Relaxed structures from a DFT study of interstitial H in amorphous In-Ga-Zn oxide (In:Ga:Zn = 1:3:6)

They can include metastable forms and reference structures, such as a clean host or a free molecule. Learned potentials proposed many of the starting structures, and made any amorphous part.

A periodic cell (Ga21HIn7O84Zn42, charge +1), relaxed in r2SCAN:
155
Lattice="12.4841 0 0 0 12.4841 0 0 0 12.4841" pbc="T T T"
O 6.883 2.992 0.07
Ga 3.603 7.506 0.073
Zn 1.102 5.16 0.168
O 0.437 10.874 0.382
Zn 11.406 3.621 0.538
Zn 6.161 4.708 0.523
Zn 2.275 11.479 0.811
O 9.63 2.85 0.877
O 2.462 6.192 1.052
O 11.2 0.563 1.157
O 1.58 0.813 1.156
O 8.089 0.252 1.259
In 10.79 7.033 1.277
O 0.25 8.174 1.4
O 4.755 1.275 1.483
O 0.645 3.784 1.528
O 8.888 5.793 1.5
O 6.206 10.204 1.49
Zn 6.618 1.722 1.556
Zn 3.852 3.028 1.67
O 4.561 7.533 1.65
Ga 9.612 1.223 1.834
H 8.252 6.449 1.876
O 5.212 4.495 2.192
O 10.205 8.8 2.199
Ga 0.21 0.371 2.307
Ga 5.757 8.672 2.379
Zn 3.877 5.864 2.476
Zn 1.218 6.835 2.464
O 2.817 11.183 2.64
Zn 7.364 11.35 2.598
Zn 8.844 4.165 2.715
O 7.343 7.81 2.752
Zn 4.19 12.432 2.802
O 7.586 2.596 2.987
O 11.844 6.476 3.096
In 12.117 9.281 3.069
Ga 1.183 3.255 3.186
O 3.015 3.209 3.427
Ga 8.832 8.82 3.375
O 12.12 11.386 3.36
O 6.017 12.329 3.484
O 9.744 0.841 3.646
O 0.322 1.688 3.597
O 10.54 3.76 3.567
Zn 6.223 3.86 3.804
O 2.655 6.585 3.841
O 8.622 10.582 3.796
O 5.032 9.062 4.01
Ga 11.53 5.122 4.243
Zn 1.758 11.139 4.175
O 7.778 4.939 4.321
O 1.47 9.14 4.303
Zn 11.088 2.105 4.41
Zn 7.238 6.741 4.43
Zn 3.246 8.453 4.402
Zn 10.313 11.442 4.354
Zn 8.158 1.602 4.545
O 0.752 4.445 4.618
O 8.907 7.671 4.806
O 3.852 0.712 4.865
O 11.346 8.97 5.012
Ga 3.671 2.565 5.054
Ga 5.508 12.452 5.211
O 5.411 3.107 5.382
Ga 1.884 5.812 5.354
Ga 10.458 7.55 5.715
O 10.702 5.65 5.846
O 7.102 0.63 5.925
In 5.813 9.18 5.915
O 1.362 11.626 5.903
Zn 8.84 4.76 5.971
O 8.679 2.81 6.127
Zn 0.562 8.885 6.05
O 11.345 1.714 6.245
O 6.443 7.122 6.17
O 3.296 5.211 6.35
O 0.681 6.876 6.264
O 10.248 11.379 6.329
O 2.419 2.444 6.413
O 3.909 8.225 6.355
O 5.059 11.089 6.363
Zn 2.535 0.401 6.633
Zn 6.731 2.505 6.717
Zn 12.152 11.923 6.779
Zn 4.707 6.417 6.853
Zn 0.502 2.371 6.969
O 7.564 9.651 6.956
In 8.209 11.658 7.051
Ga 9.909 2.08 7.342
Zn 12.102 5.789 7.454
O 10.022 7.926 7.47
Zn 10.364 9.805 7.635
O 12.336 9.891 7.631
Zn 2.681 3.991 7.691
In 7.959 7.534 7.661
O 8.435 5.428 7.814
O 0.704 4.108 7.9
O 3.875 0.509 8.043
O 0.606 0.671 8.044
Zn 3.23 8.87 7.954
O 9.108 0.694 8.214
Ga 4.96 11.516 8.19
O 6.736 2.745 8.58
O 5.367 6.028 8.648
O 10.484 3.195 8.675
O 6.722 11.823 8.671
O 1.764 8.053 8.807
Zn 5.681 4.221 8.854
O 4.286 10.035 9.022
Ga 9.509 4.698 9.091
O 3.759 3.476 9.227
O 11.186 5.674 9.249
Ga 0.556 9.391 9.239
O 9.444 10.461 9.307
Ga 3.723 1.619 9.511
O 7.307 8.227 9.514
Zn 6.932 1.113 9.635
Zn 7.416 10.146 9.555
Ga 0.941 0.065 9.725
Zn 10.044 12.392 9.661
In 12.364 3.894 9.803
O 1.541 10.805 9.898
Zn 2.155 6.91 10.255
In 5.739 7.177 10.388
O 5.166 1.112 10.499
O 2.197 1.176 10.498
O 11.737 12.467 10.534
O 11.938 8.715 10.589
O 1.437 5.162 10.685
Zn 3.219 10.091 10.698
Zn 11.329 6.797 10.808
O 9.004 4.398 10.863
Zn 9.967 9.351 10.904
O 8.519 1.096 10.984
Zn 3.314 4.395 10.977
O 3.904 6.28 11.111
O 6.985 10.982 11.351
O 12.305 2.809 11.489
O 2.311 8.494 11.616
O 4.941 8.741 11.62
Ga 8.529 2.847 11.782
O 6.684 6.036 11.833
O 9.774 7.595 11.77
Zn 8.553 6.119 11.861
O 9.862 11.015 12.022
Ga 8.311 12.012 12.04
Zn 4.306 0.926 12.146
O 3.914 11.34 12.148
Zn 1.481 2.131 12.227
Zn 0.586 9.074 12.236
O 3.272 3.038 12.329
Ga 5.526 10.352 12.286
Ga 11.516 11.842 12.252
O 11.641 5.627 12.439

A periodic cell (Ga21HIn7O84Zn42, charge +1), relaxed in HSE06:
155
Lattice="12.4841 0 0 0 12.4841 0 0 0 12.4841" pbc="T T T"
O 6.893 3.003 0.065
Ga 3.607 7.512 0.067
Zn 1.102 5.16 0.173
O 0.435 10.872 0.366
Zn 11.411 3.623 0.534
Zn 6.163 4.71 0.523
Zn 2.267 11.469 0.825
O 9.639 2.833 0.864
O 2.457 6.208 1.049
O 1.565 0.802 1.146
O 11.195 0.546 1.16
O 8.091 0.257 1.25
In 10.802 7.028 1.284
O 0.248 8.183 1.412
O 4.764 1.28 1.477
Zn 6.628 1.737 1.546
O 0.642 3.789 1.536
O 8.894 5.805 1.517
O 6.205 10.19 1.484
O 4.548 7.554 1.649
Zn 3.852 3.026 1.662
Ga 9.615 1.218 1.825
H 8.263 6.462 1.888
O 5.201 4.5 2.189
O 10.213 8.786 2.194
Ga 0.205 0.366 2.302
Ga 5.757 8.669 2.382
Zn 3.873 5.879 2.458
Zn 1.228 6.853 2.474
O 2.816 11.202 2.649
Zn 7.358 11.351 2.583
Zn 8.84 4.182 2.747
O 7.34 7.806 2.742
Zn 4.19 12.449 2.812
O 7.579 2.611 2.99
O 11.852 6.475 3.092
In 12.108 9.274 3.074
Ga 1.182 3.248 3.182
Ga 8.829 8.818 3.347
O 3.008 3.181 3.425
O 12.124 11.373 3.351
O 6.015 12.312 3.488
O 9.744 0.851 3.635
O 0.316 1.686 3.58
O 10.539 3.774 3.577
Zn 6.213 3.866 3.807
O 2.667 6.58 3.849
O 8.632 10.577 3.756
O 5.052 9.04 4.024
Ga 11.542 5.128 4.24
Zn 1.743 11.115 4.175
O 7.761 4.949 4.335
O 1.47 9.123 4.294
Zn 10.301 11.446 4.345
Zn 11.093 2.11 4.404
Zn 7.239 6.755 4.437
Zn 3.256 8.442 4.42
Zn 8.166 1.615 4.542
O 0.76 4.447 4.606
O 8.904 7.684 4.782
O 3.871 0.711 4.873
O 11.351 8.944 5.006
Ga 3.67 2.556 5.051
Ga 5.521 12.446 5.21
O 5.402 3.103 5.38
Ga 1.898 5.798 5.351
Ga 10.434 7.548 5.706
O 10.703 5.66 5.833
O 7.114 0.622 5.916
In 5.821 9.187 5.923
O 1.384 11.61 5.911
Zn 8.838 4.761 5.979
Zn 0.556 8.842 6.042
O 8.674 2.812 6.133
O 11.338 1.746 6.242
O 6.451 7.141 6.183
O 0.699 6.849 6.271
O 10.246 11.372 6.322
O 2.416 2.437 6.404
O 3.303 5.216 6.36
O 3.927 8.241 6.373
O 5.076 11.092 6.368
Zn 2.55 0.399 6.624
Zn 6.731 2.496 6.711
Zn 12.173 11.875 6.787
Zn 4.71 6.432 6.875
Zn 0.499 2.351 6.987
O 7.565 9.67 6.956
In 8.214 11.667 7.054
Ga 9.911 2.086 7.343
Zn 12.098 5.762 7.44
O 9.993 7.924 7.452
Zn 10.354 9.796 7.628
O 12.328 9.865 7.63
Zn 2.672 3.983 7.68
In 7.949 7.535 7.672
O 8.445 5.439 7.821
O 0.699 4.092 7.914
O 0.593 0.651 8.043
Zn 3.243 8.902 7.963
O 3.877 0.511 8.051
O 9.132 0.686 8.201
Ga 4.97 11.53 8.189
O 6.71 2.74 8.571
O 10.479 3.204 8.672
O 5.372 6.026 8.665
O 6.727 11.833 8.67
O 1.783 8.069 8.808
Zn 5.653 4.21 8.864
O 4.288 10.066 9.032
Ga 9.509 4.7 9.095
O 3.742 3.471 9.228
Ga 0.556 9.382 9.237
O 11.183 5.673 9.251
O 9.445 10.451 9.31
Ga 3.714 1.618 9.516
O 7.282 8.23 9.501
Zn 6.916 1.123 9.642
Zn 7.417 10.149 9.551
Ga 0.934 0.061 9.723
Zn 10.045 12.376 9.659
In 12.361 3.916 9.808
O 1.527 10.803 9.888
Zn 2.168 6.926 10.259
In 5.748 7.167 10.399
O 5.153 1.127 10.508
O 2.192 1.166 10.49
O 11.737 12.474 10.538
O 11.946 8.707 10.588
O 1.425 5.186 10.684
Zn 3.209 10.108 10.697
Zn 11.326 6.793 10.814
O 8.998 4.398 10.861
Zn 9.978 9.352 10.916
O 8.504 1.099 10.985
Zn 3.29 4.403 10.969
O 3.908 6.284 11.114
O 6.985 10.98 11.356
O 12.314 2.831 11.479
O 2.32 8.506 11.62
O 4.951 8.73 11.616
Ga 8.535 2.848 11.782
O 6.689 6.051 11.848
O 9.78 7.593 11.776
Zn 8.559 6.116 11.879
O 9.861 11.031 12.01
Ga 8.308 12.017 12.034
Zn 4.307 0.892 12.152
Zn 1.481 2.124 12.218
Zn 0.588 9.068 12.241
O 3.921 11.326 12.158
Ga 11.518 11.843 12.249
O 3.246 3.061 12.331
Ga 5.53 10.334 12.283
O 11.638 5.633 12.449

A periodic cell (Ga21In7O84Zn42), relaxed in r2SCAN:
154
Lattice="12.4841 0 0 0 12.4841 0 0 0 12.4841" pbc="T T T"
O 6.891 2.98 0.067
Ga 3.61 7.519 0.074
Zn 1.128 5.159 0.151
O 0.445 10.848 0.355
Zn 11.353 3.728 0.523
Zn 6.22 4.715 0.559
O 9.67 2.763 0.819
Zn 2.263 11.477 0.792
O 2.485 6.182 1.05
O 1.567 0.813 1.134
O 11.202 0.492 1.177
O 8.091 0.238 1.262
In 10.714 6.967 1.329
O 9.099 5.616 1.39
O 0.232 8.147 1.412
O 4.763 1.283 1.491
O 0.625 3.811 1.536
O 6.138 10.288 1.496
Zn 6.634 1.723 1.56
Zn 3.869 3.043 1.674
O 4.516 7.6 1.682
Ga 9.627 1.203 1.828
O 5.219 4.509 2.201
O 10.191 8.802 2.199
Ga 0.22 0.355 2.307
Zn 1.21 6.808 2.447
Ga 5.666 8.783 2.422
Zn 3.895 5.891 2.478
O 2.791 11.213 2.63
Zn 7.373 11.356 2.61
Zn 8.853 4.245 2.679
Zn 4.203 12.414 2.795
O 7.227 7.972 2.872
O 7.612 2.614 2.975
O 11.86 6.492 3.15
In 12.094 9.246 3.075
Ga 1.178 3.257 3.178
O 3.012 3.206 3.424
Ga 8.813 8.826 3.371
O 12.138 11.367 3.367
O 6.023 12.346 3.49
O 9.753 0.834 3.644
O 0.331 1.681 3.589
O 10.521 3.753 3.612
Zn 6.24 3.852 3.802
O 2.653 6.584 3.844
O 8.634 10.597 3.805
O 4.911 9.224 4.025
Zn 1.736 11.134 4.17
O 7.772 4.927 4.348
Ga 11.529 5.111 4.257
O 1.443 9.144 4.312
Zn 11.096 2.098 4.407
Zn 7.251 6.726 4.359
Zn 3.206 8.448 4.43
Zn 10.328 11.437 4.351
Zn 8.178 1.628 4.536
O 0.756 4.432 4.63
O 8.935 7.625 4.762
O 3.85 0.712 4.872
O 11.335 8.98 5.032
Ga 3.67 2.565 5.051
Ga 5.51 12.458 5.215
O 5.412 3.1 5.377
Ga 1.883 5.806 5.356
Ga 10.457 7.54 5.708
O 7.111 0.638 5.915
O 10.716 5.644 5.87
In 5.808 9.186 5.881
O 1.365 11.624 5.908
Zn 8.848 4.762 5.974
O 8.686 2.808 6.134
O 6.441 7.132 6.128
Zn 0.552 8.887 6.061
O 11.356 1.7 6.244
O 3.303 5.209 6.347
O 0.696 6.878 6.278
O 10.254 11.384 6.329
O 2.423 2.446 6.416
O 3.912 8.219 6.364
O 5.067 11.099 6.373
Zn 2.539 0.403 6.628
Zn 6.739 2.504 6.711
Zn 4.722 6.416 6.841
Zn 12.152 11.933 6.779
O 7.569 9.657 6.908
Zn 0.504 2.381 6.973
In 8.211 11.661 7.038
Ga 9.92 2.078 7.34
Zn 12.101 5.791 7.458
O 10.005 7.927 7.459
In 7.943 7.533 7.632
Zn 10.358 9.803 7.626
O 12.329 9.895 7.638
Zn 2.69 3.996 7.697
O 8.431 5.429 7.815
O 0.714 4.114 7.901
O 3.869 0.511 8.048
O 0.607 0.68 8.044
Zn 3.241 8.871 7.961
O 9.117 0.692 8.207
Ga 4.959 11.521 8.195
O 6.73 2.736 8.575
O 10.5 3.212 8.649
O 5.374 6.028 8.64
O 6.723 11.827 8.666
O 1.768 8.068 8.817
Zn 5.701 4.226 8.854
O 4.281 10.046 9.033
Ga 9.509 4.703 9.097
O 3.775 3.478 9.228
O 11.187 5.685 9.249
Ga 0.549 9.399 9.247
O 9.435 10.455 9.3
Ga 3.717 1.623 9.514
O 7.267 8.248 9.465
Zn 7.412 10.152 9.549
Zn 6.924 1.113 9.641
Ga 0.932 0.079 9.727
Zn 10.027 12.382 9.672
In 12.367 3.916 9.808
O 1.537 10.82 9.885
Zn 2.16 6.913 10.257
In 5.762 7.168 10.396
O 5.156 1.108 10.503
O 2.182 1.2 10.494
O 11.73 12.473 10.537
O 11.929 8.727 10.585
O 1.477 5.149 10.662
Zn 3.198 10.098 10.698
Zn 11.293 6.809 10.822
O 9.015 4.367 10.85
Zn 9.936 9.328 10.906
O 8.504 1.073 10.97
Zn 3.341 4.398 10.982
O 3.913 6.292 11.111
O 6.982 10.972 11.347
O 12.289 2.848 11.501
O 2.307 8.498 11.621
O 4.951 8.74 11.627
Ga 8.541 2.832 11.778
O 6.693 5.992 11.798
O 9.743 7.591 11.755
Zn 8.568 6.047 12.03
O 9.855 11.01 12.003
Ga 8.305 12.005 12.041
O 3.9 11.355 12.13
Zn 4.289 0.955 12.155
Zn 1.453 2.156 12.235
Zn 0.557 9.028 12.247
Ga 11.518 11.815 12.246
O 3.269 3.033 12.334
Ga 5.51 10.367 12.272
O 11.715 5.676 12.415

A periodic cell (Ga21In7O84Zn42), relaxed in HSE06:
154
Lattice="12.4841 0 0 0 12.4841 0 0 0 12.4841" pbc="T T T"
O 6.9 2.991 0.06
Ga 3.612 7.525 0.068
Zn 1.127 5.159 0.155
O 0.444 10.848 0.338
Zn 11.357 3.729 0.519
Zn 6.222 4.715 0.558
O 9.68 2.745 0.803
Zn 2.256 11.467 0.809
O 2.483 6.192 1.045
O 1.551 0.802 1.125
O 11.197 0.475 1.181
O 8.092 0.244 1.252
In 10.73 6.954 1.334
O 9.123 5.609 1.395
O 0.241 8.16 1.427
O 4.772 1.288 1.488
Zn 6.644 1.739 1.549
O 0.625 3.808 1.539
O 6.138 10.273 1.489
Zn 3.87 3.042 1.668
O 4.496 7.625 1.682
Ga 9.63 1.197 1.819
O 5.21 4.515 2.198
O 10.204 8.779 2.188
Ga 0.214 0.347 2.303
Ga 5.665 8.781 2.425
Zn 3.896 5.908 2.461
Zn 1.226 6.826 2.457
O 2.787 11.235 2.642
Zn 7.366 11.358 2.592
Zn 8.855 4.263 2.709
Zn 4.201 12.433 2.806
O 7.223 7.96 2.851
O 7.602 2.626 2.979
O 11.872 6.483 3.139
In 12.088 9.238 3.08
Ga 1.178 3.249 3.173
Ga 8.808 8.816 3.329
O 3.006 3.181 3.423
O 12.138 11.353 3.357
O 6.018 12.32 3.495
O 9.752 0.843 3.634
O 0.325 1.677 3.573
O 10.523 3.764 3.628
Zn 6.234 3.86 3.806
O 8.648 10.585 3.753
O 2.667 6.58 3.853
O 4.933 9.199 4.041
Zn 1.72 11.11 4.175
Ga 11.542 5.116 4.255
O 1.446 9.128 4.311
Zn 10.313 11.438 4.341
Zn 11.102 2.1 4.402
O 7.759 4.942 4.357
Zn 7.249 6.745 4.371
Zn 3.216 8.441 4.447
Zn 8.185 1.64 4.532
O 0.765 4.433 4.617
O 8.934 7.637 4.73
O 3.872 0.715 4.882
Ga 3.672 2.561 5.049
O 11.343 8.951 5.025
Ga 5.522 12.45 5.216
O 5.406 3.101 5.377
Ga 1.899 5.791 5.353
Ga 10.43 7.541 5.697
O 7.122 0.628 5.908
O 10.717 5.656 5.857
In 5.813 9.195 5.895
O 1.381 11.623 5.914
Zn 8.847 4.762 5.979
O 8.681 2.81 6.139
O 6.449 7.152 6.143
Zn 0.545 8.838 6.058
O 11.349 1.728 6.241
O 0.715 6.848 6.285
O 10.251 11.375 6.32
O 2.422 2.443 6.408
O 3.311 5.214 6.358
O 3.929 8.233 6.385
O 5.075 11.103 6.38
Zn 2.557 0.405 6.617
Zn 6.738 2.494 6.707
Zn 12.168 11.892 6.786
Zn 4.725 6.429 6.866
O 7.566 9.679 6.909
Zn 0.502 2.36 6.992
In 8.217 11.671 7.045
Ga 9.923 2.085 7.34
Zn 12.096 5.762 7.444
O 9.972 7.929 7.438
In 7.931 7.532 7.647
Zn 10.35 9.796 7.621
O 12.323 9.868 7.636
Zn 2.68 3.99 7.688
O 8.44 5.44 7.82
O 0.709 4.097 7.915
O 0.587 0.663 8.048
Zn 3.253 8.901 7.973
O 3.871 0.515 8.056
O 9.143 0.684 8.195
Ga 4.967 11.536 8.196
O 6.703 2.729 8.568
O 10.495 3.222 8.646
O 5.382 6.027 8.658
O 6.727 11.839 8.666
O 1.786 8.082 8.818
Zn 5.673 4.216 8.865
O 4.282 10.077 9.044
Ga 9.508 4.705 9.099
O 3.758 3.473 9.23
O 11.185 5.684 9.249
Ga 0.55 9.391 9.245
O 9.435 10.449 9.301
Ga 3.707 1.622 9.519
O 7.241 8.252 9.453
Zn 7.413 10.157 9.547
Ga 0.923 0.076 9.728
Zn 6.904 1.123 9.652
Zn 10.027 12.371 9.673
In 12.365 3.938 9.812
O 1.523 10.82 9.875
Zn 2.174 6.926 10.26
In 5.77 7.161 10.408
O 5.14 1.119 10.515
O 2.177 1.19 10.49
O 11.729 12.482 10.544
O 11.938 8.721 10.585
O 1.469 5.169 10.66
Zn 3.185 10.116 10.699
O 9.006 4.368 10.845
Zn 11.289 6.809 10.824
Zn 9.946 9.332 10.919
O 8.49 1.078 10.969
Zn 3.32 4.403 10.977
O 3.918 6.294 11.114
O 6.981 10.972 11.352
O 12.299 2.871 11.49
O 2.315 8.507 11.623
O 4.959 8.73 11.624
Ga 8.547 2.835 11.776
O 6.696 6.014 11.82
O 9.747 7.593 11.754
Zn 8.572 6.054 12.047
O 9.853 11.025 11.993
Ga 8.3 12.011 12.035
O 3.902 11.342 12.141
Zn 4.279 0.933 12.163
Zn 1.449 2.151 12.231
Ga 11.519 11.816 12.244
O 3.249 3.048 12.337
Zn 0.562 9.024 12.254
Ga 5.511 10.352 12.27
O 11.719 5.685 12.418

A periodic cell (Ga21HIn7O84Zn42, charge +1), relaxed in r2SCAN:
155
Lattice="12.4841 0 0 0 12.4841 0 0 0 12.4841" pbc="T T T"
O 6.887 3.008 0.08
Ga 3.606 7.499 0.063
Zn 1.244 4.994 0.158
O 0.446 10.875 0.366
Zn 6.175 4.73 0.533
Zn 11.407 3.677 0.55
Zn 2.266 11.465 0.823
O 9.637 2.862 0.884
O 2.472 6.214 1.042
O 11.202 0.56 1.156
O 1.58 0.814 1.16
O 8.087 0.261 1.253
In 10.81 7.029 1.275
O 4.711 1.325 1.409
O 0.258 8.178 1.41
O 8.901 5.792 1.5
O 6.261 10.17 1.485
Zn 6.6 1.734 1.56
Zn 3.814 3.074 1.615
O 4.591 7.527 1.628
O 0.55 3.884 1.653
Ga 9.616 1.23 1.827
H 8.274 6.453 1.883
O 5.208 4.499 2.186
O 10.215 8.795 2.207
Ga 0.208 0.373 2.314
Zn 1.192 6.771 2.424
Ga 5.78 8.651 2.383
Zn 3.872 5.876 2.467
O 2.819 11.213 2.648
Zn 7.365 11.361 2.6
Zn 8.85 4.164 2.713
Zn 4.142 0.038 2.797
O 7.363 7.791 2.76
O 7.581 2.6 2.983
O 11.835 6.495 3.128
In 12.133 9.264 3.086
Ga 1.178 3.253 3.226
O 3.014 3.202 3.418
Ga 8.843 8.818 3.38
O 12.122 11.38 3.356
O 6 12.378 3.424
O 9.749 0.838 3.638
O 0.328 1.674 3.619
O 10.516 3.753 3.621
Zn 6.22 3.872 3.794
O 2.64 6.587 3.831
O 8.613 10.582 3.801
O 5.039 9.057 4
Ga 11.534 5.116 4.249
Zn 1.758 11.156 4.184
O 7.784 4.934 4.324
O 1.481 9.165 4.327
Zn 10.317 11.433 4.346
Zn 11.091 2.091 4.425
Zn 7.258 6.735 4.44
Zn 3.246 8.45 4.39
Zn 8.175 1.616 4.535
O 0.748 4.44 4.666
O 3.858 0.728 4.845
O 8.914 7.685 4.825
Ga 3.674 2.579 5.048
O 11.35 8.987 5.026
Ga 5.514 12.457 5.167
O 5.413 3.122 5.377
Ga 1.877 5.832 5.357
Ga 10.477 7.551 5.716
O 7.107 0.626 5.893
O 10.708 5.654 5.855
In 5.82 9.18 5.905
O 1.362 11.657 5.908
Zn 8.857 4.755 5.968
O 8.689 2.803 6.129
Zn 0.569 8.911 6.068
O 6.45 7.127 6.169
O 11.353 1.688 6.265
O 3.293 5.225 6.347
O 0.679 6.898 6.274
O 3.919 8.228 6.343
O 5.071 11.101 6.331
O 10.247 11.393 6.323
O 2.427 2.453 6.411
Zn 2.53 0.423 6.658
Zn 6.734 2.501 6.692
Zn 4.714 6.419 6.841
Zn 12.152 11.965 6.779
Zn 0.503 2.394 6.969
O 7.561 9.659 6.962
In 8.213 11.666 7.034
Ga 9.911 2.078 7.353
Zn 12.104 5.801 7.461
O 10.037 7.935 7.472
Zn 10.372 9.815 7.623
O 12.339 9.933 7.639
Zn 2.679 4.003 7.684
In 7.977 7.539 7.65
O 8.435 5.427 7.811
O 0.705 4.116 7.903
Zn 3.234 8.88 7.933
O 3.891 0.516 8.053
O 0.648 0.698 8.058
O 9.107 0.693 8.224
Ga 4.973 11.518 8.159
O 6.741 2.73 8.556
O 5.375 6.015 8.632
O 10.487 3.202 8.675
O 6.727 11.829 8.66
Zn 5.718 4.221 8.826
O 1.766 8.09 8.795
O 4.303 10.04 8.999
Ga 9.514 4.709 9.091
O 3.773 3.475 9.212
O 11.18 5.687 9.25
Ga 0.56 9.422 9.242
O 9.454 10.46 9.304
Ga 3.751 1.626 9.521
O 7.319 8.228 9.504
Zn 7.428 10.147 9.535
Zn 6.973 1.113 9.615
Ga 0.97 0.076 9.735
Zn 10.062 12.379 9.659
In 12.36 3.914 9.812
O 1.568 10.82 9.902
Zn 2.129 6.948 10.252
In 5.755 7.164 10.367
O 2.25 1.16 10.536
O 5.205 1.168 10.516
O 11.758 12.482 10.532
O 1.415 5.208 10.638
O 11.953 8.723 10.588
Zn 3.243 10.063 10.678
Zn 11.377 6.785 10.831
O 9.007 4.402 10.863
Zn 3.315 4.452 10.881
Zn 9.981 9.343 10.895
O 8.526 1.106 10.989
O 3.905 6.313 11.072
O 6.987 10.996 11.339
O 12.316 2.836 11.509
O 2.322 8.51 11.618
O 4.957 8.722 11.592
Ga 8.533 2.857 11.791
O 6.697 6.042 11.827
O 9.795 7.593 11.767
Zn 8.567 6.128 11.857
O 9.871 11.023 12.004
Ga 8.321 12.019 12.036
Zn 4.442 0.693 12.13
Zn 1.484 2.09 12.204
Zn 0.59 9.065 12.243
O 3.941 11.263 12.174
Ga 11.525 11.846 12.248
Ga 5.578 10.286 12.288
O 2.968 3.388 12.426
O 11.696 5.638 12.446

A periodic cell (Ga21HIn7O84Zn42, charge +1), relaxed in HSE06:
155
Lattice="12.4841 0 0 0 12.4841 0 0 0 12.4841" pbc="T T T"
O 6.899 3.015 0.07
Ga 3.612 7.503 0.057
Zn 1.246 4.996 0.165
O 0.445 10.874 0.353
Zn 11.411 3.681 0.548
Zn 6.179 4.728 0.531
Zn 2.26 11.46 0.835
O 9.645 2.844 0.871
O 2.468 6.229 1.039
O 1.563 0.807 1.146
O 8.089 0.265 1.245
O 11.197 0.542 1.159
In 10.823 7.026 1.28
O 4.724 1.328 1.407
O 0.258 8.188 1.423
Zn 6.613 1.75 1.549
O 8.908 5.799 1.514
O 6.256 10.16 1.48
Zn 3.811 3.067 1.61
O 4.582 7.544 1.626
O 0.548 3.886 1.658
Ga 9.618 1.224 1.819
H 8.284 6.46 1.891
O 5.198 4.502 2.181
O 10.225 8.783 2.202
Ga 0.203 0.367 2.307
Zn 1.203 6.789 2.433
Ga 5.78 8.65 2.386
Zn 3.871 5.89 2.45
Zn 7.358 11.362 2.585
Zn 8.847 4.179 2.744
O 7.361 7.789 2.747
O 2.816 11.237 2.655
Zn 4.148 0.05 2.808
O 7.573 2.614 2.986
O 11.842 6.494 3.122
In 12.126 9.259 3.091
Ga 1.177 3.247 3.221
O 12.125 11.369 3.347
O 3.007 3.175 3.416
Ga 8.84 8.816 3.351
O 5.999 12.36 3.434
O 9.748 0.848 3.628
O 0.321 1.672 3.601
O 10.517 3.767 3.629
Zn 6.211 3.876 3.797
O 2.652 6.583 3.839
O 8.622 10.576 3.76
O 5.057 9.036 4.013
Ga 11.545 5.123 4.245
Zn 1.746 11.136 4.185
O 7.767 4.944 4.337
O 1.482 9.151 4.321
Zn 10.305 11.438 4.338
Zn 11.095 2.095 4.418
Zn 7.259 6.75 4.445
Zn 3.255 8.44 4.408
Zn 8.18 1.626 4.533
O 0.755 4.444 4.652
O 8.912 7.696 4.798
O 3.875 0.727 4.858
Ga 3.674 2.572 5.047
O 11.355 8.962 5.02
Ga 5.525 12.452 5.172
O 5.404 3.118 5.375
Ga 1.891 5.819 5.355
Ga 10.452 7.55 5.708
O 10.71 5.664 5.842
O 7.117 0.619 5.889
In 5.827 9.189 5.912
O 1.38 11.645 5.914
Zn 8.855 4.755 5.975
O 8.685 2.805 6.133
Zn 0.562 8.869 6.061
O 6.459 7.147 6.18
O 11.347 1.715 6.259
O 0.699 6.872 6.282
O 5.083 11.103 6.339
O 10.244 11.386 6.317
O 2.424 2.447 6.404
O 3.3 5.229 6.356
O 3.936 8.244 6.361
Zn 2.545 0.421 6.647
Zn 6.735 2.493 6.689
Zn 12.169 11.923 6.785
Zn 4.717 6.434 6.862
Zn 0.5 2.373 6.988
O 7.563 9.679 6.958
In 8.218 11.675 7.04
Ga 9.915 2.084 7.351
Zn 12.101 5.774 7.447
O 10.007 7.935 7.453
Zn 10.363 9.808 7.618
O 12.331 9.907 7.638
Zn 2.671 3.995 7.673
In 7.965 7.541 7.661
O 8.446 5.44 7.815
O 0.701 4.101 7.917
Zn 3.25 8.911 7.944
O 3.889 0.515 8.062
O 0.629 0.679 8.058
O 9.129 0.687 8.212
Ga 4.982 11.531 8.162
O 6.718 2.728 8.549
O 5.381 6.014 8.647
O 10.485 3.211 8.669
O 6.732 11.839 8.66
Zn 5.687 4.209 8.841
O 1.785 8.107 8.798
O 4.305 10.069 9.013
Ga 9.514 4.71 9.092
O 3.756 3.471 9.216
O 11.177 5.686 9.25
Ga 0.56 9.415 9.241
O 9.455 10.452 9.307
Ga 3.739 1.624 9.525
O 7.295 8.231 9.491
Zn 7.429 10.151 9.533
Zn 6.954 1.124 9.623
Ga 0.957 0.074 9.733
Zn 10.058 12.369 9.661
In 12.356 3.935 9.815
O 1.553 10.821 9.895
Zn 2.142 6.963 10.256
In 5.763 7.154 10.377
O 11.754 0.004 10.538
O 2.235 1.16 10.522
O 5.189 1.182 10.524
O 1.402 5.23 10.636
O 11.962 8.716 10.588
Zn 3.231 10.082 10.68
Zn 11.372 6.783 10.835
O 9.006 4.398 10.859
Zn 3.287 4.458 10.877
Zn 9.993 9.343 10.908
O 8.514 1.105 10.988
O 3.908 6.313 11.074
O 6.988 10.992 11.346
O 12.319 2.858 11.497
O 2.332 8.52 11.622
O 4.97 8.708 11.59
Ga 8.541 2.854 11.788
O 6.704 6.044 11.83
O 9.8 7.591 11.774
Zn 8.575 6.12 11.874
O 9.87 11.034 11.997
Ga 8.318 12.021 12.032
Zn 4.452 0.672 12.136
Zn 1.479 2.089 12.194
Zn 0.596 9.061 12.249
O 3.95 11.252 12.182
Ga 11.527 11.845 12.246
Ga 5.581 10.268 12.284
O 2.948 3.401 12.43
O 11.692 5.645 12.455
